Relaxed structures from a DFT study of Hf(NEtMe)4 adsorbed on α-quartz SiO2(0001) with 9.7 geminal silanols per nm²

They can include metastable forms and reference structures, such as a clean host or a free molecule. Learned potentials proposed many of the starting structures, and made any amorphous part.

A slab (C12H60HfN4O84Si35), relaxed in r2SCAN+rVV10 with the first 56 atoms held:
196
Lattice="12.8783 0 0 -6.4392 11.153 0 0 0 33" pbc="T T F"
O 4.898 0.035 5
H 0.004 0.703 5.009
O 0.299 1.628 5
H 8.283 2.296 5.009
O 8.578 3.221 5
H 3.683 3.89 5.009
O 3.978 4.815 5
H -0.916 5.483 5.009
O -0.621 6.408 5
H 7.363 7.076 5.009
O 7.658 8.001 5
H 2.764 8.669 5.009
O 3.058 9.595 5
H -1.836 10.263 5.009
H 6.634 0.006 5.192
H 2.035 1.599 5.192
H 10.314 3.192 5.192
H 5.714 4.786 5.192
H 1.115 6.379 5.192
H -3.485 7.972 5.192
H 4.794 9.565 5.192
O 7.541 0.274 5.441
O 2.942 1.867 5.441
O -1.658 3.46 5.441
O 6.621 5.053 5.441
O 2.022 6.647 5.441
O -2.578 8.24 5.441
O 5.701 9.833 5.441
Si 4.106 0.968 6.098
Si -0.493 2.562 6.098
Si 7.786 4.155 6.098
Si 3.187 5.748 6.098
Si -1.413 7.341 6.098
Si 6.866 8.935 6.098
Si 2.267 10.528 6.098
O 9.677 0.513 6.697
O 5.077 2.107 6.697
O 0.478 3.7 6.697
O 8.757 5.293 6.697
O 4.157 6.887 6.697
O -0.442 8.48 6.697
O -5.042 10.073 6.697
O -0.869 1.538 7.291
O 7.41 3.131 7.291
O 2.81 4.724 7.291
O -1.789 6.317 7.291
O 6.49 7.911 7.291
O 1.891 9.504 7.291
O -2.709 11.097 7.291
Si 10.744 0.739 7.89
Si 6.144 2.333 7.89
Si 1.545 3.926 7.89
Si -3.054 5.519 7.89
Si 5.224 7.113 7.89
Si 0.625 8.706 7.89
Si -3.974 10.299 7.89
O 6.586 0.909 8.501
O 2.016 2.502 8.477
O 10.289 4.106 8.507
O 5.716 5.694 8.467
O 1.084 7.276 8.465
O -3.491 8.884 8.488
O 4.784 10.472 8.483
O 10.083 1.582 9.103
O 5.465 3.17 9.09
O 0.869 4.754 9.098
O 9.143 6.364 9.092
O 4.549 7.946 9.095
O -0.054 9.534 9.1
O -4.653 11.13 9.098
Si 1.755 1.476 9.697
Si 10.057 3.072 9.729
Si 5.432 4.667 9.679
Si 0.824 6.252 9.686
Si -3.758 7.855 9.704
Si 4.51 9.44 9.695
Si -0.114 11.024 9.713
O 3.974 4.893 10.327
O 4.882 0.039 10.424
O 0.313 1.682 10.389
O 8.612 3.262 10.436
O -0.63 6.442 10.365
O 7.68 8.091 10.399
O 3.051 9.652 10.353
O 7.481 0.116 10.818
O 2.912 1.712 10.798
O -1.657 3.323 10.826
O 6.579 4.895 10.795
O 1.973 6.526 10.785
O -2.612 8.079 10.824
O 5.642 9.676 10.828
Si 3.279 5.845 11.436
Si 4.173 1.017 11.507
Si -0.352 2.646 11.508
Si 7.856 4.218 11.501
Si -1.319 7.382 11.483
Si 6.942 9.011 11.503
Si 2.351 10.595 11.461
O 4.362 6.955 11.899
O 9.862 0.543 11.951
O 5.276 2.086 11.985
O 0.741 3.699 12.026
O 8.911 5.331 12.007
O -0.224 8.454 11.983
O -4.91 10.135 12.051
O 3.679 0.233 12.839
O -0.853 1.805 12.801
O 7.364 3.434 12.827
O 2.872 5.05 12.762
O -1.774 6.551 12.797
O 6.504 8.157 12.808
O 1.925 9.765 12.783
Si 10.776 0.889 13.24
Si 5.225 7.257 13.235
Si 6.122 2.503 13.304
Si 1.699 4.056 13.323
Si -3.032 5.659 13.284
Si 0.69 8.837 13.264
Si -3.936 10.395 13.319
O -3.103 9.125 13.879
O 5.079 10.78 13.942
O 6.924 1.279 14.02
O -2.314 4.402 14.001
O 5.915 5.989 13.964
O 1.431 7.614 14.015
H 6.549 0.387 14.148
O 2.404 2.9 14.119
H -0.246 4.89 14.09
H 5.482 5.125 14.127
H 1.07 6.699 14.118
H -3.518 8.274 14.13
H 4.661 9.911 14.118
H 8.882 1.577 14.241
H 4.136 3.17 14.198
H 10.162 3.524 14.151
O 0.701 5.049 14.226
H 3.33 7.96 14.211
O 4.287 8.159 14.232
H -1.207 9.537 14.2
O -0.254 9.744 14.249
O 9.842 1.754 14.274
O 5.124 3.341 14.279
H 7.988 6.4 14.281
O 8.946 6.567 14.318
H -5.87 10.981 14.272
O -4.918 11 14.515
H 4.91 0.299 15.363
H 1.731 2.462 15.544
H 3.558 1.343 15.699
H -0.607 1.937 15.702
H 6.623 8.176 15.659
H -0.271 3.615 16.134
C 4.253 0.633 16.17
H 2.794 4.633 16.164
H 10.687 0.267 16.337
H -4.706 8.746 16.266
C -0.115 2.578 16.435
N 1.32 2.245 16.503
C 7.114 8.619 16.535
H 4.653 8.987 16.622
H -1.215 9.399 16.648
N -2.875 10.671 16.797
Hf 1.616 0.048 16.935
H 4.878 1.201 16.88
H 1.25 5.05 16.907
N 6.506 9.888 16.903
C 2.204 4.553 17.078
H -3.035 7.874 17.316
H 7.082 7.879 17.35
C 5.125 9.699 17.311
C 4.296 10.97 17.328
H -0.578 2.417 17.41
C -1.939 9.746 17.4
C 2.039 3.1 17.489
H 3.028 2.661 17.644
H 3.277 10.743 17.646
H 2.727 5.088 17.872
H 11.131 0.562 18.021
C -2.604 8.55 18.056
H -1.341 10.286 18.156
H 5.092 9.222 18.307
H 1.506 3.013 18.439
H -1.871 7.983 18.631
H -3.396 8.869 18.737
N 1.656 0.302 18.965
H 3.676 0.894 18.994
H 12.498 0.035 19.362
C 2.854 0.698 19.684
H 7.118 8.992 19.751
C -5.866 11.141 19.89
H 2.687 1.61 20.276
H -3.242 11.073 20.379
C 7.138 9.76 20.527
H 0.528 0.755 20.678
H -4.811 9.653 21.088
H 6.31 9.575 21.215

A slab (C12H60HfN4O84Si35), relaxed in r2SCAN+rVV10 with the first 56 atoms held:
196
Lattice="12.8783 0 0 -6.4392 11.153 0 0 0 33" pbc="T T F"
O 4.898 0.035 5
H 0.004 0.703 5.009
O 0.299 1.628 5
H 8.283 2.296 5.009
O 8.578 3.221 5
H 3.683 3.89 5.009
O 3.978 4.815 5
H -0.916 5.483 5.009
O -0.621 6.408 5
H 7.363 7.076 5.009
O 7.658 8.001 5
H 2.764 8.669 5.009
O 3.058 9.595 5
H -1.836 10.263 5.009
H 6.634 0.006 5.192
H 2.035 1.599 5.192
H 10.314 3.192 5.192
H 5.714 4.786 5.192
H 1.115 6.379 5.192
H -3.485 7.972 5.192
H 4.794 9.565 5.192
O 7.541 0.274 5.441
O 2.942 1.867 5.441
O -1.658 3.46 5.441
O 6.621 5.053 5.441
O 2.022 6.647 5.441
O -2.578 8.24 5.441
O 5.701 9.833 5.441
Si 4.106 0.968 6.098
Si -0.493 2.562 6.098
Si 7.786 4.155 6.098
Si 3.187 5.748 6.098
Si -1.413 7.341 6.098
Si 6.866 8.935 6.098
Si 2.267 10.528 6.098
O 9.677 0.513 6.697
O 5.077 2.107 6.697
O 0.478 3.7 6.697
O 8.757 5.293 6.697
O 4.157 6.887 6.697
O -0.442 8.48 6.697
O -5.042 10.073 6.697
O -0.869 1.538 7.291
O 7.41 3.131 7.291
O 2.81 4.724 7.291
O -1.789 6.317 7.291
O 6.49 7.911 7.291
O 1.891 9.504 7.291
O -2.709 11.097 7.291
Si 10.744 0.739 7.89
Si 6.144 2.333 7.89
Si 1.545 3.926 7.89
Si -3.054 5.519 7.89
Si 5.224 7.113 7.89
Si 0.625 8.706 7.89
Si -3.974 10.299 7.89
O 6.62 0.912 8.472
O 2.009 2.509 8.502
O 10.35 4.103 8.451
O 5.666 5.687 8.497
O 1.091 7.303 8.536
O -3.501 8.87 8.461
O 4.764 10.466 8.475
O 10.079 1.576 9.096
O 5.458 3.16 9.098
O 0.87 4.769 9.097
O 9.145 6.341 9.096
O 4.535 7.944 9.091
O -0.069 9.553 9.084
O -4.632 11.136 9.104
Si 1.758 1.474 9.718
Si 10.058 3.083 9.666
Si 5.405 4.653 9.713
Si 0.835 6.25 9.74
Si -3.782 7.844 9.676
Si 4.491 9.437 9.689
Si -0.098 11.045 9.69
O 8.592 3.334 10.276
O 7.632 8.049 10.318
O 4.906 0.13 10.391
O 0.301 1.651 10.401
O 3.967 4.834 10.427
O -0.617 6.44 10.437
O 3.037 9.642 10.366
O 7.487 0.136 10.803
O 2.897 1.729 10.842
O -1.69 3.308 10.803
O 6.559 4.892 10.817
O -2.636 8.094 10.79
O 5.633 9.683 10.801
O 1.975 6.45 10.873
Si 7.895 4.232 11.421
Si 6.931 8.978 11.442
Si 4.209 1.067 11.511
Si -0.422 2.595 11.494
Si -1.357 7.417 11.494
Si 2.34 10.601 11.463
Si 3.273 5.765 11.559
O 8.939 5.356 11.918
O -4.856 10.082 11.9
O 9.85 0.541 11.961
O 0.678 3.639 12.037
O -0.287 8.525 11.979
O 5.259 2.147 12.07
O 4.335 6.846 12.082
O 7.545 3.311 12.692
O 3.725 0.199 12.797
O -0.915 1.814 12.818
O -1.869 6.667 12.836
O 6.517 8.163 12.755
O 1.874 9.807 12.794
O 2.776 4.913 12.857
Si -4.022 10.497 13.213
Si 10.726 0.881 13.28
Si 6.222 2.6 13.31
Si -3.14 5.75 13.27
Si 5.334 7.195 13.343
Si 0.613 8.914 13.268
Si 1.45 4.154 13.356
O -2.386 4.503 13.999
O 5.054 10.794 13.976
H 0.503 0.126 14.103
O 1.454 0.356 14.083
H 6.495 0.421 14.1
O 6.844 1.333 14.13
H 10.085 3.63 14.145
H -0.491 4.973 14.123
O 0.461 5.192 14.141
O 6.03 5.996 14.088
H 0.881 6.806 14.131
O 1.306 7.689 14.05
O -3.41 9.284 14.092
H 4.716 9.873 14.109
H 1.665 2.03 14.212
H 5.653 4.637 14.21
H 7.774 6.373 14.212
O 8.747 6.603 14.233
H -3.807 8.39 14.167
H -1.283 9.656 14.195
O -0.332 9.849 14.233
H 8.83 1.58 14.266
O 9.789 1.751 14.299
O 5.443 3.597 14.29
H 3.464 8.046 14.265
O 4.416 8.227 14.275
O 1.882 2.975 14.427
H 2.847 6.135 15.328
H 4.816 0.426 15.526
H 4.294 2.609 15.457
H 3.081 0.488 15.816
H -1.293 2.7 15.783
H 3.787 4.762 15.827
C 4.055 0.731 16.247
C 3.173 5.586 16.223
H -5.167 10.493 16.324
H 11.901 0.413 16.355
N 4.115 2.216 16.394
H -0.239 3.928 16.455
H 0.612 6.558 16.503
H 4.974 6.73 16.505
C -0.677 2.939 16.657
H 6.202 2.2 16.751
N 0.354 1.933 16.879
N 2.017 5.032 16.92
Hf 2.058 3.014 16.956
C -0.251 0.642 17.148
H 5.393 3.731 17.1
C 4.067 6.495 17.063
C 5.299 2.649 17.172
H 3.567 7.436 17.298
C -5.708 10.644 17.258
C 1.057 6.019 17.352
H -2.453 10.086 17.392
H -1.346 3.048 17.524
H 6.63 9.722 17.48
C -2.19 11.132 17.549
H 5.286 0.016 17.885
H 0.25 5.543 17.912
H 4.344 6.016 18.005
H 1.507 6.768 18.015
H 12.035 0.707 18.079
H -4.981 10.802 18.056
H 5.185 2.361 18.213
H 3.614 0.379 18.341
H 3.892 4.202 18.942
N 2.346 2.8 18.967
H 0.965 1.273 19.362
C 3.266 3.686 19.672
C 1.708 1.872 19.881
H 1.922 5.354 19.923
H 2.438 1.19 20.346
H 3.951 3.088 20.296
C 2.584 4.742 20.537
H 1.193 2.389 20.7
H 3.329 5.395 20.997
H 1.995 4.297 21.34

A slab (C12H60HfN4O84Si35), relaxed in r2SCAN+rVV10 with the first 56 atoms held:
196
Lattice="12.8783 0 0 -6.4392 11.153 0 0 0 33" pbc="T T F"
O 4.898 0.035 5
H 0.004 0.703 5.009
O 0.299 1.628 5
H 8.283 2.296 5.009
O 8.578 3.221 5
H 3.683 3.89 5.009
O 3.978 4.815 5
H -0.916 5.483 5.009
O -0.621 6.408 5
H 7.363 7.076 5.009
O 7.658 8.001 5
H 2.764 8.669 5.009
O 3.058 9.595 5
H -1.836 10.263 5.009
H 6.634 0.006 5.192
H 2.035 1.599 5.192
H 10.314 3.192 5.192
H 5.714 4.786 5.192
H 1.115 6.379 5.192
H -3.485 7.972 5.192
H 4.794 9.565 5.192
O 7.541 0.274 5.441
O 2.942 1.867 5.441
O -1.658 3.46 5.441
O 6.621 5.053 5.441
O 2.022 6.647 5.441
O -2.578 8.24 5.441
O 5.701 9.833 5.441
Si 4.106 0.968 6.098
Si -0.493 2.562 6.098
Si 7.786 4.155 6.098
Si 3.187 5.748 6.098
Si -1.413 7.341 6.098
Si 6.866 8.935 6.098
Si 2.267 10.528 6.098
O 9.677 0.513 6.697
O 5.077 2.107 6.697
O 0.478 3.7 6.697
O 8.757 5.293 6.697
O 4.157 6.887 6.697
O -0.442 8.48 6.697
O -5.042 10.073 6.697
O -0.869 1.538 7.291
O 7.41 3.131 7.291
O 2.81 4.724 7.291
O -1.789 6.317 7.291
O 6.49 7.911 7.291
O 1.891 9.504 7.291
O -2.709 11.097 7.291
Si 10.744 0.739 7.89
Si 6.144 2.333 7.89
Si 1.545 3.926 7.89
Si -3.054 5.519 7.89
Si 5.224 7.113 7.89
Si 0.625 8.706 7.89
Si -3.974 10.299 7.89
O 6.589 0.908 8.499
O 2.018 2.503 8.479
O 10.287 4.109 8.515
O 5.715 5.693 8.464
O 1.087 7.275 8.46
O -3.493 8.886 8.492
O 4.788 10.474 8.485
O 10.079 1.581 9.101
O 5.462 3.168 9.088
O 0.868 4.752 9.098
O 9.138 6.368 9.089
O 4.557 7.948 9.098
O -0.056 9.531 9.099
O -4.656 11.131 9.097
Si 1.749 1.476 9.697
Si 10.047 3.068 9.731
Si 5.426 4.666 9.675
Si 0.823 6.252 9.681
Si -3.76 7.856 9.708
Si 4.518 9.443 9.698
Si -0.116 11.023 9.709
O 3.963 4.89 10.314
O 4.877 0.042 10.41
O 0.306 1.688 10.386
O 8.595 3.254 10.427
O -0.633 6.441 10.352
O 7.687 8.104 10.418
O 3.055 9.651 10.35
O 7.476 0.108 10.819
O 2.899 1.703 10.808
O -1.676 3.31 10.84
O 6.569 4.895 10.795
O 1.968 6.527 10.783
O -2.612 8.076 10.827
O 5.649 9.685 10.832
Si 3.275 5.841 11.427
Si 4.175 1.019 11.5
Si -0.366 2.637 11.515
Si 7.846 4.213 11.496
Si -1.319 7.373 11.478
Si 6.94 9.016 11.523
Si 2.348 10.589 11.459
O 4.363 6.945 11.888
O 9.852 0.54 11.952
O 5.276 2.095 11.963
O 0.713 3.702 12.04
O 8.911 5.321 11.991
O -0.227 8.446 11.98
O -4.916 10.137 12.097
O 3.709 0.224 12.839
O -0.854 1.774 12.8
O 7.355 3.437 12.826
O 2.866 5.043 12.751
O -1.765 6.528 12.785
O 6.486 8.155 12.816
O 1.925 9.752 12.777
Si 10.762 0.876 13.248
Si 5.207 7.252 13.235
Si 6.112 2.5 13.292
Si 1.705 4.041 13.318
Si -3.029 5.642 13.268
Si 0.685 8.833 13.26
Si -3.896 10.383 13.33
O -3.06 9.106 13.867
O 6.91 1.267 13.996
O -2.328 4.382 13.993
O 5.899 5.987 13.969
O 1.418 7.61 14.018
O 5.038 10.759 13.963
H 6.538 0.371 14.104
O 2.417 2.864 14.074
H 10.139 3.506 14.138
H -0.216 4.879 14.144
H 5.463 5.127 14.134
H 1.07 6.691 14.126
H -3.471 8.246 14.101
H 4.608 9.893 14.116
H 8.867 1.577 14.229
H 4.115 3.139 14.178
H 3.285 7.935 14.183
O 4.241 8.141 14.217
H -1.209 9.544 14.189
O -0.257 9.752 14.236
O 9.826 1.756 14.27
O 5.105 3.318 14.271
O 0.734 5.028 14.259
H 7.998 6.405 14.273
O 8.956 6.568 14.291
H -5.769 11.05 14.315
O -4.83 10.982 14.576
H 1.63 2.302 15.424
H -0.618 2.879 15.45
H 7.69 8.69 15.475
H -0.569 1.113 15.63
H 5.21 0.334 15.688
H 5.966 8.455 15.765
C -0.295 2.059 16.096
H 3.897 1.371 16.193
C 6.939 8.56 16.253
N 1.159 2.124 16.357
C 4.54 0.539 16.526
H 3.475 3.643 16.478
H -1.099 9.204 16.537
H 1.027 4.202 16.584
H -3.136 7.792 16.558
H 7.16 7.611 16.763
N -2.684 10.525 16.888
Hf 1.869 0.026 17.009
H -0.843 2.135 17.037
H 4.256 9.062 17.004
C 1.438 3.357 17.145
N 6.963 9.67 17.195
C -1.877 9.392 17.288
H 5.151 0.921 17.359
C 2.91 3.588 17.41
C -2.703 8.137 17.497
H 4.424 10.748 17.498
C 4.549 9.713 17.829
H 3.036 4.538 17.931
H -2.079 7.335 17.894
H 3.331 2.801 18.039
H 0.888 3.284 18.084
H -3.521 8.317 18.198
H -1.339 9.645 18.219
C 5.992 9.46 18.261
H 6.084 8.428 18.634
H 3.861 9.534 18.658
N 1.943 0.63 18.955
H -0.053 1.312 18.956
H 6.24 10.111 19.101
H 3.987 0.367 19.261
C 0.8 1.208 19.634
C 3.08 0.492 19.856
H 1.031 2.205 20.038
H -3.558 9.533 20.262
H 3.205 1.423 20.432
H 0.453 0.594 20.477
C -3.478 10.467 20.82
H -2.6 10.409 21.466
H -4.356 10.554 21.461

A slab (C12H60HfN4O84Si35), relaxed in r2SCAN+rVV10 with the first 56 atoms held:
196
Lattice="12.8783 0 0 -6.4392 11.153 0 0 0 33" pbc="T T F"
O 4.898 0.035 5
H 0.004 0.703 5.009
O 0.299 1.628 5
H 8.283 2.296 5.009
O 8.578 3.221 5
H 3.683 3.89 5.009
O 3.978 4.815 5
H -0.916 5.483 5.009
O -0.621 6.408 5
H 7.363 7.076 5.009
O 7.658 8.001 5
H 2.764 8.669 5.009
O 3.058 9.595 5
H -1.836 10.263 5.009
H 6.634 0.006 5.192
H 2.035 1.599 5.192
H 10.314 3.192 5.192
H 5.714 4.786 5.192
H 1.115 6.379 5.192
H -3.485 7.972 5.192
H 4.794 9.565 5.192
O 7.541 0.274 5.441
O 2.942 1.867 5.441
O -1.658 3.46 5.441
O 6.621 5.053 5.441
O 2.022 6.647 5.441
O -2.578 8.24 5.441
O 5.701 9.833 5.441
Si 4.106 0.968 6.098
Si -0.493 2.562 6.098
Si 7.786 4.155 6.098
Si 3.187 5.748 6.098
Si -1.413 7.341 6.098
Si 6.866 8.935 6.098
Si 2.267 10.528 6.098
O 9.677 0.513 6.697
O 5.077 2.107 6.697
O 0.478 3.7 6.697
O 8.757 5.293 6.697
O 4.157 6.887 6.697
O -0.442 8.48 6.697
O -5.042 10.073 6.697
O -0.869 1.538 7.291
O 7.41 3.131 7.291
O 2.81 4.724 7.291
O -1.789 6.317 7.291
O 6.49 7.911 7.291
O 1.891 9.504 7.291
O -2.709 11.097 7.291
Si 10.744 0.739 7.89
Si 6.144 2.333 7.89
Si 1.545 3.926 7.89
Si -3.054 5.519 7.89
Si 5.224 7.113 7.89
Si 0.625 8.706 7.89
Si -3.974 10.299 7.89
O 6.588 0.908 8.499
O 2.018 2.503 8.479
O 10.287 4.108 8.514
O 5.716 5.693 8.464
O 1.086 7.274 8.46
O -3.493 8.885 8.492
O 4.788 10.474 8.485
O 10.079 1.581 9.101
O 5.462 3.168 9.088
O 0.868 4.752 9.098
O 9.138 6.367 9.09
O 4.557 7.948 9.098
O -0.057 9.531 9.099
O -4.656 11.131 9.097
Si 1.749 1.476 9.697
Si 10.047 3.069 9.731
Si 5.426 4.666 9.675
Si 0.823 6.252 9.681
Si -3.761 7.856 9.708
Si 4.517 9.443 9.698
Si -0.117 11.023 9.709
O 3.963 4.89 10.312
O 3.055 9.651 10.35
O 4.876 0.041 10.411
O 0.306 1.689 10.384
O 8.596 3.256 10.427
O -0.634 6.441 10.352
O 7.686 8.102 10.417
O 7.475 0.108 10.818
O 2.899 1.703 10.808
O -1.676 3.312 10.839
O 6.568 4.895 10.795
O 1.968 6.528 10.782
O -2.612 8.076 10.827
O 5.648 9.685 10.832
Si 3.275 5.842 11.425
Si 4.174 1.018 11.501
Si -0.366 2.638 11.514
Si 7.846 4.213 11.496
Si -1.319 7.373 11.477
Si 6.94 9.015 11.522
Si 2.348 10.589 11.458
O 4.364 6.945 11.885
O 9.852 0.54 11.951
O 5.276 2.093 11.964
O 0.714 3.703 12.038
O 8.909 5.323 11.993
O -0.226 8.445 11.979
O -4.916 10.136 12.095
O 2.867 5.044 12.75
O 3.706 0.225 12.84
O -0.855 1.776 12.798
O 7.356 3.436 12.826
O -1.766 6.529 12.786
O 6.486 8.156 12.816
O 1.925 9.753 12.776
Si 10.762 0.877 13.246
Si 5.206 7.252 13.234
Si 6.113 2.5 13.293
Si 1.705 4.042 13.316
Si -3.031 5.644 13.269
Si 0.686 8.833 13.259
Si -3.9 10.385 13.332
O -3.062 9.11 13.872
O 6.911 1.269 13.999
O -2.331 4.384 13.995
O 5.897 5.987 13.969
O 1.419 7.611 14.018
O 5.038 10.761 13.962
H 6.539 0.372 14.107
O 2.416 2.866 14.073
H 10.137 3.507 14.137
H -0.217 4.882 14.138
H 5.462 5.126 14.133
H 1.071 6.692 14.125
H -3.473 8.249 14.105
H 4.607 9.895 14.116
H 8.867 1.577 14.229
H 4.115 3.14 14.175
H 3.283 7.936 14.18
O 4.239 8.142 14.213
H -1.21 9.545 14.183
O -0.257 9.752 14.234
O 9.826 1.757 14.269
O 5.104 3.32 14.269
O 0.733 5.03 14.256
H 7.996 6.407 14.274
O 8.955 6.57 14.293
H -5.778 11.045 14.312
O -4.838 10.983 14.573
H 1.62 2.307 15.419
H -0.627 2.893 15.448
H 7.715 8.681 15.518
H 5.164 0.325 15.647
H -0.582 1.126 15.627
H 5.977 8.47 15.733
C -0.306 2.071 16.093
H 3.867 1.369 16.177
C 6.927 8.573 16.263
N 1.149 2.133 16.352
C 4.514 0.535 16.499
H 3.469 3.648 16.462
H -1.143 9.186 16.511
H 1.023 4.212 16.575
H -3.19 7.792 16.607
H 7.115 7.63 16.798
N -2.708 10.526 16.882
Hf 1.85 0.037 17.011
H -0.853 2.148 17.035
H 4.228 8.989 16.959
C 1.434 3.367 17.137
N 6.923 9.699 17.185
H 5.143 0.917 17.317
C -1.9 9.393 17.279
H 4.353 10.709 17.33
C 2.908 3.594 17.395
C -2.731 8.15 17.53
C 4.488 9.705 17.74
H 3.038 4.544 17.917
H -2.106 7.348 17.926
H 3.329 2.807 18.023
H 0.887 3.298 18.078
H -3.531 8.35 18.247
C 5.923 9.513 18.227
H -1.336 9.656 18.191
H 3.782 9.573 18.563
H 6.029 8.503 18.655
N 1.933 0.646 18.955
H -0.052 1.358 18.962
H 6.126 10.211 19.041
H 3.974 0.351 19.244
C 0.799 1.236 19.639
C 3.078 0.513 19.847
H 1.045 2.227 20.049
H -3.607 9.573 20.325
H 3.229 1.46 20.391
H 0.444 0.622 20.478
C -3.489 10.523 20.85
H -2.597 10.462 21.478
H -4.349 10.654 21.509

A slab (C12H60HfN4O84Si35), relaxed in r2SCAN+rVV10 with the first 56 atoms held:
196
Lattice="12.8783 0 0 -6.4392 11.153 0 0 0 33" pbc="T T F"
O 4.898 0.035 5
H 0.004 0.703 5.009
O 0.299 1.628 5
H 8.283 2.296 5.009
O 8.578 3.221 5
H 3.683 3.89 5.009
O 3.978 4.815 5
H -0.916 5.483 5.009
O -0.621 6.408 5
H 7.363 7.076 5.009
O 7.658 8.001 5
H 2.764 8.669 5.009
O 3.058 9.595 5
H -1.836 10.263 5.009
H 6.634 0.006 5.192
H 2.035 1.599 5.192
H 10.314 3.192 5.192
H 5.714 4.786 5.192
H 1.115 6.379 5.192
H -3.485 7.972 5.192
H 4.794 9.565 5.192
O 7.541 0.274 5.441
O 2.942 1.867 5.441
O -1.658 3.46 5.441
O 6.621 5.053 5.441
O 2.022 6.647 5.441
O -2.578 8.24 5.441
O 5.701 9.833 5.441
Si 4.106 0.968 6.098
Si -0.493 2.562 6.098
Si 7.786 4.155 6.098
Si 3.187 5.748 6.098
Si -1.413 7.341 6.098
Si 6.866 8.935 6.098
Si 2.267 10.528 6.098
O 9.677 0.513 6.697
O 5.077 2.107 6.697
O 0.478 3.7 6.697
O 8.757 5.293 6.697
O 4.157 6.887 6.697
O -0.442 8.48 6.697
O -5.042 10.073 6.697
O -0.869 1.538 7.291
O 7.41 3.131 7.291
O 2.81 4.724 7.291
O -1.789 6.317 7.291
O 6.49 7.911 7.291
O 1.891 9.504 7.291
O -2.709 11.097 7.291
Si 10.744 0.739 7.89
Si 6.144 2.333 7.89
Si 1.545 3.926 7.89
Si -3.054 5.519 7.89
Si 5.224 7.113 7.89
Si 0.625 8.706 7.89
Si -3.974 10.299 7.89
O 6.618 0.913 8.483
O 2.02 2.507 8.483
O 10.295 4.098 8.483
O 5.697 5.691 8.479
O 1.095 7.287 8.489
O -3.5 8.88 8.486
O 4.776 10.473 8.489
O 10.062 1.575 9.093
O 5.469 3.166 9.098
O 0.865 4.762 9.095
O 9.148 6.353 9.096
O 4.546 7.944 9.096
O -0.054 9.543 9.095
O -4.651 11.134 9.095
Si 1.75 1.476 9.698
Si 10.022 3.068 9.698
Si 5.427 4.663 9.695
Si 0.826 6.255 9.703
Si -3.77 7.847 9.699
Si 4.505 9.438 9.7
Si -0.089 11.038 9.7
O 4.903 0.103 10.383
O 0.295 1.686 10.369
O 8.572 3.281 10.377
O 3.973 4.869 10.366
O -0.624 6.465 10.385
O 7.652 8.05 10.368
O 3.051 9.637 10.374
O 7.497 0.121 10.814
O 2.89 1.715 10.819
O -1.714 3.305 10.816
O 6.569 4.908 10.814
O 1.97 6.489 10.821
O -2.631 8.084 10.822
O 5.647 9.671 10.821
Si 4.187 1.038 11.492
Si -0.411 2.629 11.477
Si 7.865 4.227 11.483
Si 3.268 5.802 11.483
Si -1.334 7.405 11.493
Si 6.948 8.988 11.48
Si 2.351 10.585 11.482
O 9.876 0.517 11.975
O 5.244 2.139 12.011
O 0.653 3.73 11.979
O 8.934 5.322 11.99
O 4.338 6.894 11.992
O -0.268 8.502 12.002
O -4.858 10.08 11.982
O 3.731 0.196 12.793
O -0.853 1.799 12.792
O 7.41 3.408 12.799
O 2.822 4.965 12.79
O -1.786 6.577 12.807
O 6.503 8.155 12.793
O 1.897 9.765 12.799
Si 10.78 0.885 13.27
Si 6.175 2.489 13.294
Si 1.567 4.068 13.276
Si -3.037 5.67 13.289
Si 5.242 7.269 13.283
Si 0.649 8.861 13.292
Si -3.955 10.443 13.28
O 6.945 1.227 13.955
O 2.288 2.803 13.979
O -2.298 4.417 13.997
O 5.965 6.031 14.033
O 1.393 7.613 14.004
O -3.213 9.199 14.002
O 5.086 10.798 13.993
H 6.526 0.37 14.172
H 8.886 1.572 14.244
H 1.87 1.935 14.157
H 10.166 3.551 14.182
H 5.548 5.173 14.247
H 0.991 6.741 14.191
H -3.622 8.332 14.194
H 4.676 9.926 14.171
O 1.542 0.181 14.278
O 9.84 1.777 14.267
O 5.269 3.372 14.332
H -0.306 4.779 14.278
O 0.649 4.971 14.288
H 7.965 6.369 14.299
O 8.919 6.565 14.302
H 3.366 8 14.275
O 4.318 8.204 14.261
H -1.221 9.579 14.307
O -0.265 9.764 14.306
H -5.852 11.136 14.257
H 4.324 3.15 14.383
H 4.036 0.874 15.419
H 3.406 5.816 15.385
H 8.181 3.167 15.664
H 7.158 4.576 15.934
H 2.803 4.334 16.141
H 5.607 1.063 16.224
C 4.543 0.903 16.399
C 7.804 3.851 16.435
C 3.2 5.329 16.352
H 2.025 1.816 16.575
H 5.007 7.172 16.601
H 9.21 1.437 16.784
H 8.675 4.396 16.835
H 2.399 5.915 16.83
H -2.026 11.058 16.847
H 7.745 0.509 17.134
N 4.387 5.251 17.177
N 4.008 1.947 17.25
C 2.596 1.714 17.512
N 7.073 3.166 17.479
C 4.882 6.574 17.516
C 8.53 1.126 17.578
H 7.007 6.147 17.634
H 2.449 0.669 17.832
Hf 5.12 3.513 17.97
H 4.131 7.109 18.124
H 9.1 0.506 18.274
C 7.927 2.326 18.306
H 2.138 3.69 18.309
C 6.205 6.533 18.265
H 0.926 2.459 18.648
C 2 2.635 18.565
H 6.489 7.534 18.593
H 8.744 2.932 18.735
H 7.341 1.965 19.158
H 6.148 5.906 19.162
H 2.454 2.466 19.541
H 5.232 1.443 20.027
N 4.888 3.516 20
H 4.098 5.429 20.169
C 5.051 2.27 20.723
C 4.341 4.581 20.818
H 4.141 2.014 21.29
H 3.384 4.254 21.263
H 5.887 2.284 21.434
H 6.224 5.385 21.531
C 5.266 5.054 21.937
H 4.815 5.886 22.482
H 5.463 4.256 22.655
